Relaxed structures: amorphous Ca36B35Al29 oxide

A learned potential made each cell by melting and quenching, and DFT then relaxed it at 0 K.

A cell of the glass, with its volume free (Al13B15Ca16O58), relaxed in r2SCAN+rVV10:
102
Lattice="10.8059 0 0 0 10.8059 0 0 0 10.8059" pbc="T T T"
Al 0.834 0.641 0.043
O 1.972 4.609 0.232
O 7.694 4.278 0.464
Ca 3.819 0.003 0.595
O 1.66 10.036 0.61
Ca 9.362 2.519 0.679
O 7.108 7.82 0.664
B 6.458 0.803 0.911
O 4.692 8.132 0.898
O 3.221 2.419 1.194
O 5.62 3.792 1.249
Ca 9.159 9.711 1.154
O 7.767 0.714 1.277
O 0.689 1.868 1.329
O 10.72 4.411 1.261
B 5.955 8.147 1.379
Al 1.667 3.344 1.506
Ca 9.197 5.986 1.534
O 10.405 7.868 1.543
B 6.857 4.33 1.56
O 5.569 1.095 2.01
Al 4.625 2.608 2.156
Al 1.382 9.652 2.25
O 7.225 4.9 2.711
O 3.3 5.682 2.655
B 0.263 7.489 2.689
O 6.058 8.457 2.74
O 3.06 10.206 2.783
O 1.551 8.021 2.906
O 10.716 10.306 2.906
O 8.903 2.631 3.117
O 1.868 3.764 3.218
Ca 3.826 7.807 3.295
B 2.563 4.939 3.465
Ca 7.56 0.868 3.559
Ca 0.127 1.624 3.56
O 10.444 6.754 3.639
O 8.065 9.409 3.612
B 7.062 8.523 3.729
O 4.451 2.838 3.908
Al 7.954 3.834 3.945
B 3.137 10.578 4.089
O 2.224 0.607 4.699
O 6.711 2.786 4.692
O 6.814 7.699 4.802
O 8.563 5.115 4.905
O 2.331 5.253 4.873
Ca 10.136 9.194 4.891
B 5.355 2.859 4.96
O 3.923 9.887 4.998
Ca 10.729 5.305 5.396
O 0.177 2.853 5.465
O 3.903 6.962 5.489
O 9.799 0.73 5.648
Ca 2.541 2.732 5.552
Al 7.851 6.535 5.624
B 2.789 6.303 5.686
B 10.301 1.89 6.178
O 4.857 2.904 6.238
O 1.118 9.153 6.263
Al 2.547 10.229 6.266
O 9.117 7.523 6.369
Ca 5.133 8.561 6.599
O 1.928 6.413 6.836
O 6.947 5.841 6.95
O 2.505 0.939 7.325
O 1.559 4.119 7.508
O 9.711 4.922 7.491
O 6.671 10.346 7.499
O 10.204 2.112 7.567
Ca 5.194 4.695 7.591
O 3.29 9.174 7.55
B 2.245 5.314 7.691
Al 1.657 8.575 7.976
Al 10.728 3.689 8.124
Al 8.092 5.052 8.073
Al 9.163 7.612 8.111
Ca 9.787 0.033 8.226
Ca 5.981 1.539 8.313
B 7.063 9.346 8.313
B 1.957 0.495 8.509
O 3.288 5.359 8.505
O 0.009 7.783 8.6
O 8.407 9.134 8.648
O 1.116 10.229 8.617
O 7.269 3.665 8.699
O 6.175 8.354 8.714
O 8.258 6.49 9.164
O 4.919 3.146 9.359
Ca 2.808 3.246 9.531
B 0.72 7.065 9.597
O 2.002 7.511 9.554
O 2.144 1.173 9.696
O 0.103 3.636 9.833
O 5.687 5.743 9.941
Al 6.736 7.128 9.851
Al 6.203 4.036 10.152
O 0.123 6.045 10.253
O 9.976 0.483 10.393
O 5.926 0.598 10.486
B 0.506 4.723 10.781
Ca 3.514 6.323 10.803

A cell of the glass, with its volume free (Al12B16Ca16O58), relaxed in r2SCAN+rVV10:
102
Lattice="10.8288 0 0 0 10.8288 0 0 0 10.8288" pbc="T T T"
Al 9.856 6.914 0.084
O 9.197 8.548 0.183
O 3.791 10.752 0.248
O 0.807 3.857 0.302
O 3.703 6.82 0.299
O 6.698 5.075 0.694
Ca 2.968 4.685 0.901
B 8.078 0.238 0.951
O 3.982 2.609 1.063
B 8.307 8.586 1.242
Ca 6.465 2.776 1.266
Ca 5.562 7.271 1.401
B 0.352 3.884 1.539
O 10.457 6.348 1.572
Al 4.014 0.864 1.678
O 8.41 1.354 1.659
O 7.802 7.508 1.821
O 7.87 9.868 1.759
O 9.869 3.653 1.967
O 1.199 9.842 1.976
O 5.689 0.758 2.245
O 0.443 1.364 2.264
Al 9.708 2.01 2.621
O 1.275 4.347 2.565
Ca 8.327 5.404 2.561
B 1.273 0.307 2.733
O 2.68 0.752 2.805
O 4.506 5.592 2.907
Al 0.601 5.946 2.909
O 5.308 8.97 3.028
Al 6.519 10.269 3.063
O 1.982 7.014 3.162
O 6.774 3.688 3.318
Al 1.287 8.716 3.293
O 10.543 8.291 3.9
Ca 2.24 2.627 3.984
Al 5.8 4.964 3.988
Al 3.354 6.24 4.058
O 0.74 10.793 4.177
O 9.234 2.01 4.316
O 10.375 5.948 4.339
O 7.014 6.159 4.349
Al 4.238 8.968 4.382
O 2.471 9.294 4.49
B 9.977 7.268 4.608
O 7.324 10.618 4.57
O 4.498 1.886 4.905
Ca 6.813 2.178 5.023
O 2.688 4.879 5.012
O 4.043 7.411 5.13
B 1.702 10.393 5.184
B 3.935 0.749 5.272
O 0.431 2.842 5.326
Ca 9.49 10.029 5.289
B 10.137 2.044 5.38
O 4.585 10.348 5.409
O 5.001 4.578 5.493
O 9.059 7.587 5.522
O 2.554 0.722 5.568
B 3.735 4.382 5.892
Al 7.49 6.828 5.869
Ca 0.633 4.909 6.231
O 1.108 9.837 6.391
O 9.913 1.248 6.47
Ca 6.402 10.112 6.649
O 6.728 8.016 6.843
O 3.305 3.768 7.009
Ca 2.997 8.254 7.041
O 7.946 5.669 7.184
Ca 1.259 1.664 7.285
O 6.88 3.535 7.302
O 1.244 6.717 7.394
O 7.06 1.196 7.691
O 9.408 9.426 7.736
B 7.159 4.787 7.852
Al 0.287 9.681 7.942
B 7.403 2.476 8.069
O 0.904 3.719 8.14
O 4.7 9.482 8.232
Al 2.585 3.951 8.589
B 0.854 7.2 8.591
Ca 8.022 7.798 8.641
Ca 9.116 0.665 8.738
O 4.172 7.276 8.798
O 0.552 0.285 8.912
O 1.267 8.523 8.896
O 8.406 2.792 8.951
B 5.045 8.382 8.984
O 6.637 5.088 9.111
Ca 10.119 4.155 9.535
O 2.969 5.366 9.481
O 0.013 6.58 9.484
O 3.123 2.665 9.629
Ca 5.639 0.023 9.832
B 3.639 6.503 9.825
O 6.071 8.362 9.879
O 5.462 2.218 10.09
O 8.557 5.873 10.248
B 7.264 5.333 10.329
B 4.194 2.456 10.449
O 7.813 0.179 10.495
Ca 1.754 10.184 10.623

A cell of the glass, with its volume free (Al13B15Ca15O57), relaxed in r2SCAN+rVV10:
100
Lattice="10.6382 0 0 0 10.6382 0 0 0 10.6382" pbc="T T T"
Ca 2.862 5.493 0.044
O 4.957 4.332 0.067
O 8.151 0.847 0.227
Al 0.121 3.936 0.17
O 4.339 10.047 0.384
O 7.043 5.021 1.005
O 3.565 2.011 1.086
Al 8.642 8.647 1.078
O 6.917 9.222 1.319
Ca 7.973 2.777 1.585
Al 4.364 3.498 1.558
Ca 1.25 8.701 1.628
Al 3.824 0.447 1.746
O 8.815 7.123 1.83
O 9.789 9.825 1.761
O 0.018 4.257 1.878
O 10.193 1.507 2.046
O 3.017 4.51 2.041
B 9.402 0.452 2.279
Ca 1.651 2.431 2.385
O 2.345 10.572 2.537
O 5.747 3.01 2.553
O 5.281 0.63 2.728
Al 6.727 10.288 2.781
O 8.164 0.62 2.879
Ca 7.334 5.925 3.043
B 10.12 4.155 3.122
O 8.785 4.061 3.35
B 5.258 2.008 3.472
O 2.204 8.026 3.485
Ca 2.419 5.821 3.804
O 3.867 2.303 3.881
O 4.939 6.17 3.857
O 0.453 4.081 4.128
O 6.538 9.109 4.067
Al 2.248 9.675 4.117
O 6.143 1.839 4.613
B 5.226 5.084 4.601
B 7.71 8.811 4.699
O 7.983 7.454 4.828
O 3.995 4.404 5.147
O 6.427 4.75 5.063
O 3.611 9.984 5.123
B 3.58 2.852 5.171
Ca 4.607 8.113 5.178
O 8.525 9.761 5.204
O 0.921 10.191 5.184
Ca 8.039 3.204 5.348
B 9.184 6.921 5.364
O 10.295 7.642 5.504
O 2.228 2.752 5.592
Al 0.63 3.41 5.739
O 8.98 5.643 5.769
Al 10.177 9.381 5.805
B 5.719 1.937 5.918
O 10.048 2.163 6.124
O 2.884 6.252 6.149
O 4.404 2.239 6.233
B 3.83 5.333 6.368
Ca 2.6 0.569 6.617
O 6.641 1.879 6.887
O 0.166 4.613 6.937
B 9.48 5.194 7.099
O 5.902 8.259 7.1
O 4.742 5.218 7.319
Ca 6.845 5.999 7.295
Ca 7.575 10.498 7.331
B 10.163 1.857 7.472
O 8.471 4.205 7.459
O 9.642 9.496 7.494
O 0.801 1.705 7.995
Ca 1.518 5.859 8.049
O 9.378 6.413 8.029
B 5.18 8.491 8.247
O 9.07 1.698 8.294
O 4.043 9.307 8.272
Ca 4.86 3.197 8.515
Al 9.88 8.078 8.481
O 1.007 8.011 8.569
O 3.293 1.293 8.836
O 2.707 4.02 8.806
Al 8.108 3.268 8.918
Al 2.006 2.478 9.104
O 6.845 4.795 9.292
O 6.531 10.55 9.41
O 5.657 7.973 9.46
Al 3.393 10.353 9.539
O 6.761 2.285 9.631
B 1.717 8.463 9.642
O 1.697 9.865 9.928
B 7.156 1.017 9.991
O 9.145 8.385 10.044
Ca 10.284 0.711 10.214
O 0.614 5.441 10.152
O 9.132 3.611 10.301
Ca 8.885 5.984 10.484
O 2.369 7.678 10.517
Al 5.899 9.327 10.524
O 1.077 2.494 10.585
B 6.281 4.752 10.565

A cell of the glass, with its volume free (Al13B15Ca16O58), relaxed in r2SCAN+rVV10:
102
Lattice="10.8331 0 0 0 10.8331 0 0 0 10.8331" pbc="T T T"
B 1.661 3.457 0.034
B 0.789 7.979 0.114
O 2.494 2.385 0.178
O 3.478 6.113 0.335
Al 10.062 10.141 0.344
Ca 6.274 10.805 0.328
Al 4.899 5.101 0.554
B 7.856 5.566 0.692
Al 10.444 2.238 0.822
O 10.572 8.534 0.81
Ca 2.49 10.725 0.761
O 0.647 3.674 0.93
O 0.247 0.612 1.016
O 8.783 4.718 1.132
O 8.515 10.424 1.152
O 6.544 5.583 1.254
O 4.402 9.725 1.365
O 4.349 4.415 2.132
O 9.528 2.384 2.329
Ca 10.371 6.463 2.387
B 8.122 10.209 2.474
O 5.362 2.279 2.736
B 4.325 3.153 2.674
O 1.665 7.308 2.719
Al 5.234 9.107 2.706
O 6.751 10.001 2.655
O 8.156 7.21 2.832
O 5.175 7.386 2.786
Al 6.589 6.405 2.926
O 1.823 9.772 2.998
Ca 7.401 3.461 3.12
O 3.123 2.769 3.303
B 10.148 3.226 3.269
B 1.979 8.463 3.319
Ca 0.097 0.36 3.416
Ca 3.376 6.047 3.609
O 8.888 10.318 3.579
O 9.55 4.275 3.827
O 0.452 2.678 3.886
B 8.649 7.705 4.054
O 6.547 5.266 4.204
O 9.991 7.672 4.27
O 4.68 9.715 4.271
Ca 4.058 1.099 4.463
Al 1.988 3.229 4.547
O 2.776 8.229 4.583
B 3.526 9.362 4.949
O 7.766 8.133 5.032
O 7.628 2.137 5.093
Ca 6.964 10.338 5.092
O 2.276 4.784 5.197
O 10.78 0.473 5.681
Ca 9.673 2.785 5.818
O 2.329 2.055 5.878
Ca 9.795 9.213 5.929
O 5.599 1.293 6.004
B 6.653 2.142 6.034
O 3.126 10.132 5.969
Ca 7.052 6.271 6.186
Al 1.148 1.056 6.769
O 4.913 7.419 6.752
O 8.785 4.427 7.116
Ca 2.18 8.224 7.114
O 8.296 10.406 7.141
O 6.781 2.943 7.207
O 5.834 9.624 7.15
Ca 2.621 3.994 7.365
O 4.922 4.836 7.419
B 4.922 8.641 7.397
Ca 4.182 0.344 7.842
O 0.444 2.465 7.786
B 7.773 3.868 7.773
O 0.198 8.819 7.75
O 9.121 1.672 7.909
O 7.664 7.723 8.001
B 8.31 0.577 8.101
Al 4.471 6.329 8.108
O 1.478 10.794 8.133
Al 7.198 9.451 8.327
O 4.119 2.544 8.355
O 2.726 6.317 8.385
O 3.975 8.839 8.36
Al 5.571 3.654 8.543
B 0.38 9.951 8.493
B 10.212 2.17 8.623
O 7.295 4.196 8.997
O 7.421 0.352 9.095
O 10.31 10.335 9.457
O 5.463 6.427 9.571
Al 7.022 7.25 9.552
O 1.765 4.276 9.752
O 10.057 2.518 9.931
Ca 9.865 4.948 9.93
Al 2.181 5.974 10.043
O 6.505 8.892 9.95
Al 3.971 2.271 10.091
O 4.35 0.602 10.17
O 5.055 3.666 10.353
O 8.194 6.459 10.544
O 0.632 6.604 10.617
Ca 4.203 8.254 10.57
O 1.908 8.643 10.562

A cell of the glass, with its volume free (Al13B15Ca16O58), relaxed in r2SCAN+rVV10:
102
Lattice="10.9478 0 0 0 10.9478 0 0 0 10.9478" pbc="T T T"
O 1.359 4.557 0.123
O 6.273 8.115 0.081
B 7.453 8.806 0.231
Ca 1.138 2.273 0.345
Ca 3.756 4.646 0.276
O 8.511 5.82 0.306
O 3.643 7.139 0.432
O 10.348 7.371 0.73
Al 3.398 10.34 0.82
O 7.488 0.651 1.042
B 9.332 6.578 1.11
B 8.393 10.647 1.228
O 9.768 10.794 1.169
Al 5.008 7.902 1.347
O 7.866 9.286 1.537
Ca 1.314 6.267 1.609
O 2.29 0.385 1.737
O 4.51 9.501 1.797
O 5.053 4.159 2.096
Ca 6.603 2.308 2.323
Ca 6.936 5.511 2.388
O 9.004 6.455 2.511
O 0.151 2.139 2.608
Al 10.325 0.56 2.724
O 0.082 4.502 2.736
O 2.867 5.07 2.715
O 5.749 7.257 2.725
B 1.87 10.823 2.941
B 4.147 4.599 3.006
O 0.635 10.304 3.11
B 0.533 3.312 3.248
Ca 9.574 8.761 3.2
Ca 6.192 9.606 3.395
O 0.315 7.173 3.511
O 5.597 0.891 3.63
Al 10.2 5.76 3.628
O 9.09 0.073 3.782
O 7.564 3.785 3.857
O 2.689 10.921 4.07
O 1.398 3.303 4.34
O 4.297 4.522 4.363
Al 2.536 4.705 4.715
O 2.672 8.593 4.67
O 7.915 8.648 4.838
B 5.791 1.208 4.919
Al 1.243 7.623 4.893
B 2.878 9.876 4.99
O 9.844 5.144 5.172
Al 8.368 4.202 5.343
O 1.827 6.096 5.521
O 5.728 9.065 5.642
O 6.876 0.782 5.668
Ca 2.711 1.678 5.739
B 6.946 8.406 5.734
O 4.95 1.942 5.752
O 0.233 8.515 5.993
Ca 8.828 10.803 5.98
O 7.302 5.403 6.149
Ca 5.333 4.209 6.239
O 3.319 10.308 6.218
O 2.861 3.869 6.415
O 8.919 3.122 6.62
Ca 0.107 4.116 6.894
O 7.087 7.65 6.896
Al 4.785 9.618 7.008
B 7.482 6.345 7.115
Al 6.198 1.395 7.239
B 0.111 9.138 7.238
O 1.417 1.336 7.503
B 2.989 4.742 7.487
Ca 2.462 7.318 7.559
O 9.963 9.83 7.623
O 4.071 5.541 7.668
O 5.267 0.064 7.936
O 5.9 2.974 7.979
O 7.772 1.067 8.172
O 1.854 4.926 8.244
O 4.189 8.514 8.202
O 1.137 9.009 8.156
Al 8.783 2.478 8.251
O 7.716 6.088 8.429
B 0.576 1.399 8.575
O 10.503 2.345 8.633
Ca 2.677 10.581 8.69
O 10.337 5.36 8.959
Ca 5.608 6.932 9.078
O 8.106 3.581 9.513
Al 6.291 3.542 9.572
Al 8.726 5.262 9.592
O 0.817 0.63 9.708
Al 0.961 5.449 9.664
Ca 6.588 0.1 9.866
O 1.784 7.03 9.942
Ca 10.469 9.535 9.925
O 8.13 9.321 10.145
O 5.665 5.014 10.187
O 4.218 0.351 10.555
B 4.362 1.748 10.613
O 5.677 2.212 10.619
B 2.655 7.818 10.644
O 3.283 2.531 10.664
O 2.48 9.17 10.769

A cell of the glass, with its volume free (Al12B16Ca16O58), relaxed in r2SCAN+rVV10:
102
Lattice="10.8178 0 0 0 10.8178 0 0 0 10.8178" pbc="T T T"
O 6.445 4.921 0.02
O 7.327 1.128 0.193
Al 5.389 1.19 0.178
O 3.695 5.193 0.169
O 4.66 2.82 0.432
O 7.617 6.998 0.55
O 0.054 4.512 0.74
Ca 0.121 6.789 0.686
Ca 2.214 3.269 0.863
Ca 2.709 10.106 1.224
O 2.971 7.797 1.457
B 7.218 1.298 1.607
O 1.592 1.256 1.712
B 7.992 6.667 1.872
O 5.908 1.027 1.952
Ca 4.992 4.723 2.081
O 9.237 6.94 2.233
O 8.144 1.764 2.426
B 2.657 6.934 2.486
Ca 9.924 3.186 2.639
O 7.001 6.019 2.627
O 1.403 6.392 2.591
O 2.943 3.857 2.944
B 1.389 0.885 2.985
O 3.589 6.42 3.337
O 2.301 10.693 3.46
B 7.276 4.925 3.559
O 0.344 1.333 3.744
O 8.534 4.588 3.808
O 6.116 4.33 3.982
Al 1.964 5.244 4.004
Ca 6.381 1.611 4.088
B 3.462 3.393 4.148
O 0.454 4.326 4.163
Ca 9.998 6.297 4.238
O 4.46 10.153 4.274
O 4.162 2.291 4.411
O 9.447 9.797 4.447
B 3.086 10.167 4.476
Al 10.001 0.553 4.811
O 8.594 1.597 5.117
Ca 4.885 6.181 5.114
O 3.205 4.377 5.158
O 1.387 6.598 5.194
B 5.33 9.532 5.183
O 6.615 10.025 5.24
O 7.997 7.441 5.25
Al 8.219 9.172 5.46
O 2.539 9.634 5.592
O 4.89 8.505 5.964
B 8.198 2.526 6.076
Ca 0.364 3.341 6.138
B 7.875 6.482 6.245
O 10.798 0.745 6.403
O 6.835 2.48 6.42
Ca 4.603 3.063 6.514
O 6.698 5.84 6.473
B 1.162 6.691 6.512
O 9.041 3.372 6.689
Al 3.151 8.344 6.744
O 8.988 6.187 6.982
O 3.6 6.644 6.979
O 8.643 9.582 7.141
Ca 2.086 0.294 7.232
O 4.368 0.84 7.209
O 1.323 7.915 7.176
O 2.257 2.72 7.308
O 0.685 5.61 7.284
Ca 6.714 0.317 7.506
Al 9.794 0 7.622
Ca 7.515 4.265 8.045
Ca 5.551 7.056 8.023
Al 10.083 6.038 8.329
Ca 2.665 5.17 8.386
O 3.121 9.2 8.392
O 8.715 1.014 8.542
B 4.329 1.218 8.511
O 4.903 4.347 8.466
B 2.295 2.548 8.668
O 6.156 9.29 8.654
O 0.285 10.161 8.697
Al 1.217 8.301 8.978
O 3.061 1.437 9.139
O 5.49 1.446 9.172
O 7.356 6.379 9.165
O 10.305 7.54 9.221
O 9.716 4.708 9.415
Ca 8.181 8.574 9.402
O 1.723 3.386 9.519
Al 4.626 9.304 9.499
O 1.944 6.878 9.788
O 4.693 7.645 10.061
B 0.08 10.075 10.112
Al 8.913 1.239 10.248
Al 4.952 4.174 10.182
B 10.13 3.975 10.532
B 7.091 6.075 10.457
O 9.662 2.7 10.739
O 1.034 9.261 10.658
O 9.79 10.565 10.695
Al 3.36 6.896 10.794
O 4.464 10.48 10.784
